Relaxed surfaces of Cr3GaC (Pm-3m)

Miller indices refer to the conventional cell with roughly a = 3.9 Å. A slab's termination, or an adsorbate's site, needn't be the most stable one. Unless it was free, the lattice is the bulk crystal's, which may come from another functional.

A (100) slab (3 C, 9 Cr and 3 Ga atoms, net moment 24.6 μB), relaxed in r2SCAN with the first 5 atoms held:
15
Lattice="3.952 0 0 0 3.952 0 0 0 24.1601" pbc="T T F"
Ga 0 0 11.092
Cr 1.976 1.976 11.092
Cr 1.976 0 13.068
Cr 0 1.976 13.068
C 1.976 1.976 13.068
Cr 1.976 1.976 7.054
Ga 0 0 7.354
Cr 1.976 0 9.125
Cr 0 1.976 9.125
C 1.976 1.976 9.089
Cr 1.976 1.976 15.041
Ga 0 0 15.053
Cr 1.976 0 16.97
Cr 0 1.976 16.97
C 1.976 1.976 17.182

A (310) slab (18 C, 54 Cr and 18 Ga atoms, net moment 132.4 μB), relaxed in r2SCAN:
90
Lattice="7.9041 0 0 0 12.4974 0 0 0 25.5277" pbc="T T F"
Cr 1.976 4.478 7.344
Cr 1.976 9.964 7.251
C 1.976 2.483 7.441
C 5.928 2.435 7.721
Cr 3.956 2.567 7.792
Cr 7.9 2.567 7.792
Ga 4.07 8.749 7.952
Ga 7.786 8.749 7.952
Cr 5.928 6.85 8.328
Cr 1.976 7.062 8.281
Cr 1.976 0.763 8.438
Cr 5.928 0.717 8.545
C 1.976 11.324 8.763
C 5.928 11.269 8.922
Ga 0.02 5.106 9.026
Ga 3.932 5.106 9.026
Cr 3.954 11.242 9.016
Cr 7.902 11.242 9.016
Cr 5.928 3.416 9.422
Cr 1.976 3.137 9.575
Cr 5.928 9.389 9.599
Cr 1.976 9.452 9.728
Ga 0 1.206 10.241
Ga 3.952 1.206 10.241
C 5.928 7.511 10.243
Cr 0.005 7.517 10.315
C 1.976 7.503 10.264
Cr 3.947 7.517 10.315
Cr 1.976 5.653 10.83
Cr 5.928 5.664 10.919
Cr 1.976 11.702 10.893
Cr 5.928 11.785 10.91
Cr 0.002 3.74 11.441
Cr 3.95 3.74 11.441
C 5.928 3.751 11.438
C 1.976 3.775 11.517
Ga 3.986 10.001 11.566
Ga 7.87 10.001 11.566
Cr 5.928 1.847 11.978
Cr 1.976 1.851 12.038
Cr 5.928 8.135 12.167
Cr 1.976 8.196 12.156
Cr 0 0 12.764
Cr 3.952 0 12.764
C 5.928 0.017 12.773
Ga 0 6.249 12.764
Ga 3.952 6.249 12.764
C 1.976 12.48 12.754
Cr 5.928 4.301 13.372
Cr 1.976 4.362 13.361
Cr 5.928 10.647 13.49
Cr 1.976 10.65 13.55
Ga 0.034 2.496 13.962
Ga 3.918 2.496 13.962
C 5.928 8.722 14.011
C 1.976 8.746 14.09
Cr 3.954 8.757 14.087
Cr 7.902 8.757 14.087
Cr 1.976 0.712 14.617
Cr 5.928 0.795 14.635
Cr 1.976 6.833 14.608
Cr 5.928 6.844 14.698
Cr 3.957 4.981 15.213
Cr 7.899 4.981 15.213
C 1.976 4.987 15.285
C 5.928 4.994 15.264
Ga 0 11.291 15.287
Ga 3.952 11.291 15.287
Cr 5.928 3.046 15.8
Cr 1.976 3.109 15.929
Cr 5.928 9.361 15.953
Cr 1.976 9.082 16.106
Cr 0.002 1.255 16.511
Cr 3.95 1.255 16.511
Ga 3.972 7.392 16.501
Ga 7.884 7.392 16.501
C 1.976 1.228 16.605
C 5.928 1.173 16.764
Cr 1.976 11.781 16.983
Cr 5.928 11.734 17.09
Cr 5.928 5.436 17.247
Cr 1.976 5.647 17.199
Ga 0.118 3.748 17.576
Ga 3.834 3.748 17.576
Cr 0.004 9.93 17.736
Cr 3.948 9.93 17.736
C 1.976 10.063 17.806
C 5.928 10.015 18.087
Cr 5.928 8.019 18.183
Cr 5.928 2.533 18.276
